Relaxed structures from a DFT study of interstitial H in amorphous In-Ga-Zn oxide (In:Ga:Zn = 3:1:1)

They can include metastable forms and reference structures, such as a clean host or a free molecule. Learned potentials proposed many of the starting structures, and made any amorphous part.

A periodic cell (Ga14HIn42O98Zn14, charge +1), relaxed in r2SCAN:
169
Lattice="12.9995 0 0 0 12.9995 0 0 0 12.9995" pbc="T T T"
O 5.011 5.538 0.115
O 12.484 2.338 0.167
O 2.404 2.424 0.184
In 0.795 4.042 0.359
In 1.712 11.329 0.41
O 8.104 6.656 0.493
In 9.089 4.566 0.585
O 8.967 12.422 0.634
O 9.735 2.558 0.728
O 8.669 9.41 0.656
In 12.745 8.876 0.836
Zn 3.808 1.184 0.917
In 5.623 3.837 1.091
Zn 6.923 8.557 1.119
O 3.59 10.408 1.078
O 11.356 10.758 1.1
Ga 5.254 11.266 1.139
O 2.421 4.855 1.347
O 0.249 6.916 1.419
O 10.931 7.914 1.566
O 0.973 0.021 1.722
Zn 4.878 6.688 1.725
O 3.104 7.721 1.829
O 4.84 12.874 1.839
In 11.419 2.397 1.935
O 7.455 4.214 1.968
O 0.896 10.195 2.012
O 12.475 4.4 2.076
Ga 1.825 6.392 2.126
O 6.533 10.376 2.089
Ga 11.592 6.202 2.246
Ga 9.049 0.013 2.335
O 4.5 2.495 2.291
O 9.918 5.337 2.383
In 9.97 9.681 2.391
O 10.838 0.466 2.618
In 12.33 11.899 2.617
O 6.382 7.487 2.728
In 8.238 6.478 2.877
O 7.735 1.15 2.953
O 4.772 5.139 2.957
In 2.77 9.63 2.981
In 3.077 3.882 3.173
O 9.027 11.412 3.441
In 5.583 0.98 3.491
In 8.033 3.168 3.602
In 1.811 0.493 3.659
O 9.109 8.268 3.687
O 1.507 2.607 3.796
O 1.597 5.61 3.805
O 11.187 2.949 3.925
O 11.644 10.301 3.962
O 11.79 6.627 4.068
In 7.107 10.791 4.051
O 2.368 11.444 4.066
In 12.994 4.048 4.179
O 4.333 9.467 4.441
Zn 5.912 8.204 4.465
O 1.55 8.743 4.497
O 3.69 0.827 4.619
O 7.659 5.227 4.57
O 0.061 12.706 4.561
O 6.173 2.8 4.688
O 5.845 12.252 4.687
In 5.528 5.001 4.897
Zn 10.334 11.348 5.027
In 0.561 6.97 5.079
In 10.631 8.082 5.182
Ga 10.526 1.932 5.282
In 0.635 10.507 5.283
O 8.821 2.595 5.433
O 3.58 4.105 5.391
In 3.966 11.676 5.436
O 6.92 9.436 5.556
O 5.117 6.929 5.77
O 10.283 0.143 5.862
In 3.351 8.428 6.009
In 3.301 2.166 6.192
O 0.115 4.861 6.151
Zn 8.774 5.089 6.18
O 9.875 9.856 6.188
Ga 6.985 2.383 6.32
O 11.938 2.245 6.444
O 9.43 6.949 6.466
O 12.394 8.184 6.465
In 12.796 0.316 6.626
O 2.014 6.965 6.576
O 2.563 10.362 6.595
O 1.936 0.633 6.739
Zn 8.249 8.744 6.731
O 12.506 11.248 6.887
O 7.359 0.741 7.088
In 2.622 5.06 7.112
O 5.146 2.199 7.23
Ga 9.116 0.281 7.309
Ga 11.929 3.948 7.268
O 7.322 3.978 7.287
O 10.141 4.354 7.394
H 5.564 11.324 7.448
O 4.758 11.857 7.546
O 2.302 3.147 7.982
O 4.522 5.285 8.023
In 5.629 7.004 7.956
In 10.93 10.434 8.008
In 0.152 7.289 8.18
O 7.498 7.625 8.165
O 3.988 8.385 8.184
Zn 5.572 3.802 8.443
O 9.372 11.83 8.388
In 5.71 0.676 8.557
In 9.551 6.865 8.595
In 2.953 10.295 8.646
O 9.594 1.496 8.656
O 12.762 0.648 8.773
In 1.948 1.099 8.78
O 9.663 8.999 8.786
In 8.777 3.416 8.857
O 1.613 5.91 8.89
O 12.412 3.704 9.029
O 11.542 6.581 9.279
O 1.283 8.79 9.266
O 1.969 11.989 9.409
Zn 11.472 1.875 9.488
Zn 2.742 7.405 9.453
O 6.647 2.671 9.618
O 3.976 0.962 9.805
O 8.951 5.247 9.809
In 1.369 4.078 9.884
O 11.879 10.657 9.94
Zn 0.096 12.104 9.927
O 6.735 12.45 9.852
Ga 8.518 9.36 10.144
O 6.688 9.524 10.14
In 8.842 12.802 10.185
O 5.859 6.331 10.391
O 4.139 10.604 10.48
O 1.525 2.02 10.638
O 10.432 2.997 10.747
O 3.43 4.318 10.702
In 11.355 4.938 10.67
Zn 0.105 9.238 10.749
Ga 5.907 11.073 10.706
Zn 3.316 12.328 10.796
O 8.752 7.751 10.984
Zn 5.652 8.189 11.032
O 3.515 7.339 11.194
O 10.687 0.228 11.28
O 8.985 10.855 11.261
In 3.561 2.376 11.364
Ga 4.375 5.691 11.417
In 7.683 5.978 11.358
O 8.23 1.289 11.543
Ga 6.889 2.495 11.45
O 0.315 4.825 11.527
O 11.616 8.976 12.027
In 11.127 11.234 12.013
O 0.192 12.101 12.011
Ga 9.963 1.772 12.083
O 7.489 4.076 12.193
O 10.467 5.669 12.404
O 1.415 9.398 12.369
O 5.345 2.322 12.488
O 6.268 11.307 12.531
O 2.887 12.885 12.542
In 0.913 1.016 12.565
In 9.919 7.721 12.714
In 3.32 8.636 12.837
O 5.402 8.423 12.916
Ga 8.068 11.035 12.98

A periodic cell (Ga14HIn42O98Zn14, charge +1), relaxed in HSE06:
169
Lattice="12.9995 0 0 0 12.9995 0 0 0 12.9995" pbc="T T T"
O 4.98 5.512 0.138
O 12.539 2.317 0.213
O 2.433 2.417 0.153
In 0.795 4.029 0.359
In 1.707 11.319 0.426
O 8.109 6.654 0.516
In 9.083 4.576 0.592
O 8.922 12.425 0.644
O 9.771 2.588 0.694
O 8.665 9.414 0.679
In 12.739 8.875 0.836
Zn 3.835 1.182 0.886
In 5.621 3.824 1.085
Zn 6.919 8.557 1.146
O 3.575 10.394 1.1
O 11.349 10.769 1.102
Ga 5.24 11.251 1.137
O 2.394 4.834 1.363
O 0.243 6.921 1.416
O 10.934 7.918 1.555
O 0.981 0 1.742
Zn 4.879 6.68 1.734
O 3.085 7.707 1.845
O 4.85 12.87 1.819
In 11.412 2.397 1.929
O 7.453 4.166 1.945
O 0.89 10.178 2.01
O 12.469 4.407 2.073
Ga 1.807 6.378 2.128
O 6.505 10.365 2.102
Ga 9.036 -0.001 2.339
O 4.507 2.491 2.283
Ga 11.595 6.212 2.258
O 9.919 5.347 2.376
In 9.983 9.677 2.399
O 10.822 0.467 2.597
In 12.315 11.921 2.607
O 6.391 7.47 2.746
In 8.253 6.489 2.883
O 7.717 1.128 2.958
O 4.766 5.129 2.967
In 2.739 9.614 2.998
In 3.09 3.877 3.172
O 9.02 11.397 3.441
In 5.565 0.966 3.478
In 7.989 3.144 3.591
In 1.81 0.49 3.664
O 9.149 8.255 3.69
O 1.537 2.605 3.785
O 1.587 5.607 3.805
O 11.248 2.9 3.924
O 11.654 10.347 3.948
In 7.1 10.807 4.035
O 11.798 6.67 4.061
O 2.362 11.438 4.077
In 0.022 4.028 4.152
O 7.65 5.212 4.545
Zn 5.884 8.207 4.469
O 1.514 8.755 4.533
O 4.292 9.441 4.454
O 3.679 0.822 4.624
O 0.071 12.722 4.57
O 6.161 2.782 4.685
O 5.818 12.239 4.66
In 5.532 5.01 4.886
Zn 10.328 11.334 5.036
In 0.558 6.946 5.099
In 10.63 8.046 5.211
Ga 10.525 1.917 5.271
In 0.622 10.538 5.259
O 8.824 2.592 5.392
O 3.602 4.105 5.407
In 3.959 11.674 5.434
O 6.928 9.446 5.517
O 5.126 6.918 5.78
O 10.245 0.137 5.851
In 3.315 8.439 6.022
O 0.073 4.839 6.1
In 3.315 2.172 6.191
Zn 8.773 5.067 6.158
O 9.901 9.831 6.203
Ga 6.985 2.369 6.304
O 11.907 2.208 6.47
O 9.405 6.933 6.473
O 12.379 8.104 6.498
In 12.815 0.316 6.634
O 2.038 6.929 6.556
O 2.573 10.378 6.609
Zn 8.24 8.757 6.711
O 1.933 0.675 6.753
O 12.488 11.251 6.868
O 7.363 0.743 7.089
In 2.692 5.072 7.143
O 5.15 2.196 7.231
Ga 11.925 3.935 7.241
Ga 9.116 0.285 7.316
O 7.331 3.958 7.262
O 10.14 4.327 7.368
H 5.579 11.368 7.414
O 4.777 11.898 7.512
In 5.63 7.049 7.939
O 2.328 3.17 7.987
In 10.928 10.444 8.023
O 4.565 5.317 8.059
In 0.145 7.27 8.213
O 7.49 7.667 8.164
O 3.972 8.391 8.179
Zn 5.601 3.807 8.42
O 9.382 11.841 8.399
In 5.716 0.685 8.559
In 9.547 6.882 8.585
In 2.939 10.303 8.65
O 9.587 1.502 8.658
O 12.776 0.655 8.771
In 1.954 1.116 8.783
In 8.782 3.42 8.825
O 9.686 9 8.815
O 1.62 5.917 8.889
O 12.424 3.721 9.002
O 11.527 6.568 9.284
O 1.273 8.783 9.27
Zn 11.479 1.9 9.444
O 1.968 12.003 9.401
Zn 2.741 7.418 9.479
O 6.664 2.68 9.61
O 3.982 0.982 9.804
O 8.924 5.256 9.753
In 1.366 4.087 9.879
O 11.889 10.669 9.944
Zn 0.097 12.126 9.942
O 6.742 12.461 9.851
Ga 8.523 9.36 10.156
O 6.697 9.527 10.166
In 8.845 12.799 10.196
O 5.876 6.347 10.449
O 4.152 10.644 10.433
O 1.536 2.031 10.629
O 10.457 3.003 10.732
O 3.421 4.343 10.71
In 11.359 4.937 10.667
Ga 5.915 11.081 10.697
Zn 0.107 9.254 10.763
Zn 3.312 12.348 10.788
O 8.737 7.762 11.013
Zn 5.691 8.191 11.091
O 3.504 7.34 11.224
O 10.671 0.216 11.297
In 3.57 2.408 11.341
In 7.723 5.966 11.342
O 8.988 10.855 11.27
Ga 6.902 2.512 11.438
Ga 4.382 5.704 11.434
O 8.236 1.303 11.527
O 0.304 4.798 11.528
O 11.611 8.988 12.04
In 11.132 11.236 12.019
O 0.194 12.109 12.026
Ga 9.963 1.784 12.058
O 7.511 4.085 12.177
O 10.404 5.676 12.351
O 1.419 9.399 12.382
O 5.352 2.341 12.464
O 6.259 11.28 12.53
O 2.876 12.857 12.548
In 0.946 1.01 12.565
In 9.907 7.723 12.728
In 3.303 8.617 12.871
O 5.378 8.411 12.96
Ga 8.062 11.026 12.982

A periodic cell (Ga14HIn42O98Zn14, charge +1), relaxed in r2SCAN:
169
Lattice="12.9995 0 0 0 12.9995 0 0 0 12.9995" pbc="T T T"
Ga 8.078 11.05 0.016
O 5.009 5.542 0.094
O 12.488 2.322 0.168
O 2.417 2.418 0.181
In 0.796 4.027 0.352
In 1.708 11.327 0.429
O 8.11 6.65 0.529
In 9.115 4.544 0.615
O 8.675 9.411 0.665
O 9.044 12.394 0.681
O 9.763 2.535 0.771
In 12.748 8.871 0.848
Zn 3.844 1.184 0.899
O 3.596 10.382 1.032
In 5.653 3.848 1.075
Zn 6.937 8.529 1.103
Ga 5.256 11.238 1.098
O 11.391 10.734 1.152
O 2.431 4.83 1.336
O 0.249 6.911 1.427
O 10.934 7.903 1.582
Zn 4.879 6.672 1.711
O 0.956 0.029 1.765
O 3.105 7.696 1.792
O 4.767 12.803 1.911
In 11.462 2.34 1.955
O 7.469 4.214 1.997
O 12.477 4.388 2.075
Ga 1.83 6.366 2.099
O 0.92 10.191 2.056
O 6.543 10.379 2.062
Ga 11.594 6.192 2.25
O 4.529 2.482 2.278
Ga 9.096 0.002 2.381
O 9.927 5.326 2.405
In 9.958 9.665 2.399
O 10.897 0.417 2.719
O 6.376 7.472 2.709
In 12.389 11.816 2.698
O 7.765 1.15 2.948
In 8.231 6.46 2.876
O 4.784 5.126 2.956
In 2.785 9.554 2.956
H 3.693 12.016 2.957
In 3.09 3.875 3.177
In 5.613 1.018 3.502
O 9.017 11.392 3.465
In 8.069 3.169 3.622
O 2.983 11.655 3.563
In 1.822 0.553 3.672
O 9.105 8.247 3.689
O 1.477 2.624 3.76
O 1.611 5.59 3.785
O 11.167 2.936 3.924
O 11.592 10.229 4.04
In 7.074 10.784 4.035
O 11.795 6.614 4.076
In 12.966 4.052 4.179
Zn 5.897 8.16 4.448
O 4.321 9.405 4.412
O 1.53 8.752 4.463
O 7.675 5.227 4.584
O 0.325 12.407 4.625
O 3.698 0.9 4.657
O 6.194 2.805 4.7
O 5.871 12.289 4.67
In 5.544 4.993 4.906
In 0.584 6.931 5.051
Zn 10.252 11.313 5.071
In 10.617 8.075 5.175
Ga 10.533 1.915 5.299
O 8.829 2.561 5.448
O 3.585 4.12 5.401
O 6.926 9.393 5.494
In 0.402 10.221 5.506
In 4.025 11.764 5.524
O 5.111 6.912 5.782
O 10.305 0.119 5.888
In 3.341 8.45 5.998
O 0.083 4.872 6.143
Zn 8.788 5.078 6.2
In 3.321 2.201 6.252
Ga 6.988 2.385 6.347
O 9.853 9.828 6.25
O 11.992 2.214 6.405
O 12.457 8.272 6.4
O 2.479 10.411 6.447
O 9.467 6.93 6.487
In 12.827 0.271 6.641
O 2.012 6.973 6.558
O 1.913 0.689 6.742
Zn 8.219 8.745 6.716
O 12.424 11.254 7.004
O 7.356 0.725 7.07
In 2.672 5.095 7.148
Ga 9.107 0.278 7.323
O 5.173 2.199 7.272
Ga 11.938 3.915 7.271
O 7.335 3.99 7.277
O 10.146 4.29 7.389
O 4.522 11.923 7.547
O 2.319 3.178 8.002
O 4.563 5.292 8.045
In 5.613 7.041 7.956
O 7.495 7.641 8.148
O 3.967 8.467 8.138
In 10.857 10.463 8.102
In 0.135 7.282 8.165
In 5.625 0.479 8.415
O 9.295 11.826 8.418
Zn 5.606 3.797 8.48
In 3.19 10.531 8.486
In 9.525 6.875 8.612
O 9.599 1.483 8.671
O 12.77 0.639 8.788
In 1.953 1.105 8.797
In 8.774 3.413 8.88
O 1.637 5.942 8.889
O 9.691 8.976 8.882
O 12.421 3.688 9.031
O 11.53 6.549 9.235
O 1.159 8.778 9.252
Zn 2.687 7.553 9.445
O 1.973 11.994 9.412
Zn 11.478 1.855 9.514
O 6.748 2.797 9.667
O 3.982 0.975 9.807
O 8.971 5.256 9.832
In 1.374 4.106 9.884
Zn 0.114 12.07 9.924
O 6.716 12.535 9.888
O 11.834 10.694 10.01
O 6.703 9.56 10.142
Ga 8.523 9.377 10.204
In 8.824 12.837 10.208
O 5.879 6.351 10.394
O 4.171 10.648 10.472
O 1.525 2.04 10.647
O 3.431 4.333 10.704
In 11.345 4.933 10.662
Ga 5.931 11.116 10.701
O 10.428 2.994 10.761
Zn 0.053 9.221 10.752
Zn 3.312 12.345 10.811
O 8.697 7.757 11.038
Zn 5.697 8.207 11.03
O 3.523 7.366 11.152
O 10.692 0.242 11.297
O 8.981 10.884 11.295
In 3.572 2.39 11.35
Ga 4.377 5.717 11.388
In 7.683 5.95 11.386
Ga 6.902 2.491 11.469
O 0.304 4.83 11.529
O 8.236 1.285 11.614
O 0.202 12.101 12.039
Ga 9.98 1.776 12.111
O 11.592 8.975 12.053
In 11.125 11.263 12.063
O 7.48 4.068 12.265
O 10.458 5.66 12.407
O 1.392 9.39 12.394
O 5.347 2.302 12.501
O 6.292 11.358 12.534
In 0.931 1.014 12.562
O 2.9 12.874 12.573
In 9.918 7.71 12.73
In 3.32 8.636 12.797
O 5.411 8.441 12.903

A periodic cell (Ga14HIn42O98Zn14, charge +1), relaxed in HSE06:
169
Lattice="12.9995 0 0 0 12.9995 0 0 0 12.9995" pbc="T T T"
Ga 8.079 11.045 0.016
O 4.971 5.521 0.115
O 12.54 2.302 0.212
O 2.441 2.412 0.153
In 0.792 4.016 0.35
In 1.698 11.317 0.44
In 9.108 4.559 0.625
O 8.119 6.651 0.575
O 9.8 2.569 0.738
O 8.666 9.421 0.696
O 9.006 12.4 0.691
Zn 3.86 1.179 0.876
In 12.738 8.872 0.852
O 3.577 10.369 1.041
In 5.648 3.84 1.066
Zn 6.929 8.531 1.133
Ga 5.239 11.222 1.096
O 11.385 10.743 1.158
O 2.401 4.811 1.351
O 0.241 6.918 1.43
O 10.935 7.906 1.579
Zn 4.876 6.667 1.721
O 0.963 0.007 1.786
O 3.085 7.685 1.806
In 11.455 2.331 1.949
O 4.761 12.795 1.9
O 7.464 4.165 1.972
O 12.473 4.396 2.074
Ga 1.812 6.354 2.1
O 0.909 10.182 2.058
O 6.505 10.367 2.082
O 4.536 2.479 2.269
Ga 11.596 6.201 2.268
O 9.931 5.332 2.405
In 9.967 9.663 2.409
Ga 9.085 12.985 2.388
O 10.886 0.408 2.697
O 6.38 7.453 2.728
In 12.383 11.823 2.701
O 7.748 1.129 2.949
In 8.246 6.473 2.881
O 4.776 5.114 2.963
In 2.756 9.546 2.966
H 3.685 12.003 2.952
In 3.102 3.871 3.174
In 5.597 1.007 3.487
O 9.008 11.377 3.469
In 8.023 3.146 3.607
O 2.986 11.648 3.564
In 1.82 0.546 3.676
O 9.138 8.239 3.695
O 1.514 2.619 3.759
O 1.603 5.588 3.784
O 11.245 2.876 3.926
O 11.597 10.259 4.042
In 7.063 10.802 4.022
O 11.805 6.661 4.074
In 12.998 4.031 4.153
O 4.278 9.368 4.413
Zn 5.868 8.163 4.451
O 1.503 8.763 4.491
O 7.665 5.212 4.554
O 0.333 12.416 4.637
O 3.686 0.895 4.664
O 6.181 2.787 4.696
O 5.853 12.287 4.652
In 5.548 5.002 4.892
In 0.584 6.912 5.065
Zn 10.244 11.3 5.083
In 10.619 8.056 5.196
Ga 10.533 1.898 5.293
O 8.837 2.569 5.402
O 3.609 4.124 5.416
O 6.923 9.407 5.46
In 0.379 10.222 5.51
In 4.017 11.785 5.514
O 5.123 6.9 5.792
O 10.257 0.114 5.876
In 3.306 8.466 6.009
O 0.037 4.853 6.095
Zn 8.792 5.048 6.169
In 3.333 2.212 6.252
Ga 6.99 2.374 6.33
O 9.869 9.805 6.271
O 11.965 2.17 6.436
O 12.46 8.239 6.416
O 2.035 6.944 6.536
O 9.45 6.911 6.474
O 2.492 10.436 6.452
In 12.856 0.266 6.654
Zn 8.204 8.761 6.691
O 1.921 0.722 6.759
O 12.398 11.257 6.992
O 7.36 0.731 7.072
Ga 11.937 3.897 7.248
In 2.739 5.109 7.177
Ga 9.104 0.274 7.333
O 5.178 2.199 7.273
O 7.346 3.97 7.251
O 10.146 4.258 7.364
O 4.551 11.954 7.517
In 5.613 7.09 7.936
O 2.345 3.199 8
O 4.602 5.331 8.085
O 7.49 7.678 8.14
O 3.953 8.489 8.13
In 10.853 10.464 8.124
In 0.121 7.253 8.178
In 5.634 0.493 8.417
O 9.303 11.828 8.432
Zn 5.639 3.81 8.454
In 3.249 10.581 8.464
In 9.523 6.882 8.577
O 9.594 1.481 8.675
O 12.791 0.636 8.791
In 1.963 1.124 8.802
In 8.781 3.413 8.852
O 1.642 5.941 8.876
O 9.724 8.961 8.923
O 12.436 3.694 9.006
O 11.51 6.518 9.214
O 1.104 8.73 9.274
O 1.993 12.005 9.39
Zn 11.488 1.87 9.476
Zn 2.67 7.576 9.468
O 6.776 2.826 9.662
O 3.989 0.997 9.808
O 8.95 5.27 9.768
In 1.372 4.117 9.878
Zn 0.136 12.069 9.928
O 6.73 12.549 9.882
O 11.84 10.705 10.02
Ga 8.532 9.376 10.214
O 6.715 9.572 10.155
In 8.833 12.838 10.219
O 4.199 10.698 10.428
O 5.897 6.369 10.451
O 1.537 2.053 10.639
O 10.447 3.001 10.741
O 3.422 4.357 10.712
In 11.345 4.932 10.651
Ga 5.953 11.13 10.699
Zn 0.028 9.208 10.77
Zn 3.312 12.367 10.806
O 8.649 7.783 11.096
Zn 5.758 8.212 11.091
O 3.502 7.366 11.175
O 10.678 0.236 11.316
In 3.582 2.422 11.333
O 8.986 10.886 11.303
Ga 4.381 5.734 11.399
In 7.73 5.935 11.358
Ga 6.916 2.515 11.458
O 0.287 4.804 11.528
O 8.241 1.302 11.598
O 0.208 12.11 12.049
Ga 9.977 1.793 12.087
O 11.572 8.983 12.075
In 11.135 11.269 12.068
O 7.502 4.085 12.252
O 10.378 5.67 12.341
O 1.385 9.385 12.415
O 5.356 2.326 12.476
O 6.289 11.336 12.538
In 0.96 1.01 12.555
O 2.887 12.85 12.577
In 9.897 7.715 12.754
In 3.301 8.614 12.824
O 5.387 8.437 12.942

A periodic cell (Ga14HIn42O98Zn14, charge +1), relaxed in r2SCAN:
169
Lattice="12.9995 0 0 0 12.9995 0 0 0 12.9995" pbc="T T T"
O 2.405 2.458 0.126
O 5.011 5.574 0.129
O 12.498 2.365 0.15
In 0.805 4.06 0.343
In 1.695 11.328 0.404
In 8.974 4.621 0.622
O 8.945 12.445 0.581
O 9.747 2.626 0.688
O 8.676 9.458 0.714
O 8.12 6.728 0.792
In 12.732 8.839 0.812
Zn 3.755 1.183 0.879
In 5.479 3.847 1.108
O 3.584 10.432 1.083
O 11.348 10.753 1.116
Ga 5.248 11.288 1.109
Zn 6.936 8.56 1.217
O 2.424 4.857 1.343
O 0.233 6.887 1.406
O 10.909 7.857 1.567
O 1.02 0.014 1.743
Zn 4.888 6.718 1.739
O 3.102 7.745 1.826
O 4.922 12.943 1.754
In 11.411 2.412 1.902
O 7.383 3.929 1.867
O 0.872 10.18 2.013
O 12.458 4.391 2.076
Ga 1.832 6.41 2.103
O 6.541 10.424 2.07
O 4.364 2.494 2.295
Ga 11.577 6.169 2.276
Ga 9.247 12.869 2.277
O 9.882 5.265 2.438
In 10.013 9.662 2.411
O 10.965 0.427 2.529
In 12.414 11.821 2.635
O 6.342 7.512 2.813
In 8.286 6.595 2.943
O 4.759 5.137 2.97
In 2.761 9.638 2.994
O 7.941 1.001 3.113
In 3.023 3.917 3.224
In 5.406 1.026 3.497
O 9.096 11.395 3.47
In 8.067 3.304 3.616
In 1.772 0.474 3.719
O 9.129 8.336 3.747
O 1.48 2.598 3.846
O 1.585 5.584 3.771
O 11.136 2.907 3.909
O 11.637 10.186 4.003
In 7.114 10.85 4.014
H 8.089 0.809 4.056
O 11.783 6.621 4.069
O 2.383 11.438 4.095
In 12.947 4.006 4.186
O 7.633 5.25 4.531
Zn 5.857 8.254 4.502
O 1.554 8.68 4.46
O 4.303 9.51 4.496
O 6.185 2.753 4.608
O 5.85 12.322 4.627
O 0.029 12.624 4.578
O 3.635 0.837 4.665
In 5.5 5.061 4.928
In 0.574 6.912 5.068
Zn 10.421 11.289 5.122
In 10.709 8.142 5.166
Ga 10.516 1.92 5.313
O 8.765 2.453 5.345
O 3.598 4.127 5.421
In 0.623 10.397 5.364
O 6.92 9.498 5.496
In 3.991 11.632 5.476
O 5.116 6.975 5.826
O 10.236 0.114 5.862
In 3.329 8.408 6.046
O 0.059 4.862 6.113
In 3.245 2.19 6.217
Zn 8.751 5.072 6.152
Ga 6.919 2.323 6.281
O 9.431 6.928 6.325
O 9.864 9.81 6.292
O 11.957 2.215 6.42
O 12.452 8.212 6.432
In 12.762 0.275 6.644
O 2.005 6.92 6.58
Zn 8.204 8.732 6.619
O 2.412 10.254 6.61
O 1.845 0.688 6.732
O 12.364 11.228 6.848
O 7.321 0.668 7.019
O 5.141 2.154 7.213
O 7.321 3.936 7.165
In 2.74 5.095 7.212
Ga 9.062 0.189 7.31
Ga 11.941 3.924 7.254
O 10.129 4.229 7.252
O 4.466 11.841 7.508
O 2.323 3.175 7.993
O 4.662 5.298 7.995
In 5.65 7.104 8.096
O 7.579 7.677 8.135
In 10.902 10.418 8.105
In 0.234 7.295 8.151
O 3.966 8.409 8.214
In 5.563 0.399 8.332
Zn 5.607 3.755 8.419
In 9.664 6.885 8.388
O 9.282 11.752 8.426
O 9.564 1.422 8.628
In 3.131 10.472 8.556
O 12.729 0.621 8.785
In 1.92 1.111 8.778
In 8.77 3.36 8.762
O 1.684 5.935 8.93
O 12.406 3.674 9.014
O 9.851 8.884 9.036
O 11.592 6.487 9.126
O 1.198 8.788 9.296
O 1.954 12.021 9.418
Zn 11.439 1.834 9.493
O 9.02 5.28 9.546
O 6.784 2.863 9.627
Zn 2.715 7.547 9.557
O 3.972 0.989 9.76
In 1.35 4.122 9.907
O 6.667 12.536 9.854
O 6.669 9.586 10.014
O 11.854 10.697 10.004
Zn 0.116 12.095 9.963
Ga 8.49 9.373 10.105
In 8.771 12.828 10.193
O 5.869 6.433 10.403
O 4.119 10.657 10.504
O 1.508 2.058 10.621
In 11.306 4.935 10.593
O 10.356 3.013 10.672
O 3.449 4.359 10.688
Ga 5.889 11.098 10.66
Zn 0.043 9.216 10.762
Zn 3.313 12.386 10.789
In 7.817 5.86 11.094
O 8.3 7.898 11.244
O 10.643 0.266 11.267
In 3.572 2.41 11.302
O 3.323 7.25 11.315
Zn 6.132 8.206 11.274
O 8.956 10.863 11.259
Ga 6.878 2.552 11.437
Ga 4.383 5.751 11.423
O 0.218 4.848 11.53
O 8.182 1.31 11.571
O 11.538 8.948 12.04
In 11.092 11.27 12.027
O 0.156 12.127 12.045
Ga 9.916 1.818 12.054
O 7.493 4.149 12.144
O 10.086 5.731 12.134
O 1.383 9.409 12.384
O 5.331 2.373 12.463
O 6.259 11.282 12.498
O 2.861 12.892 12.544
In 0.914 1.035 12.552
In 9.794 7.765 12.757
In 3.339 8.662 12.808
O 5.418 8.446 12.992
Ga 8.043 11.029 12.968
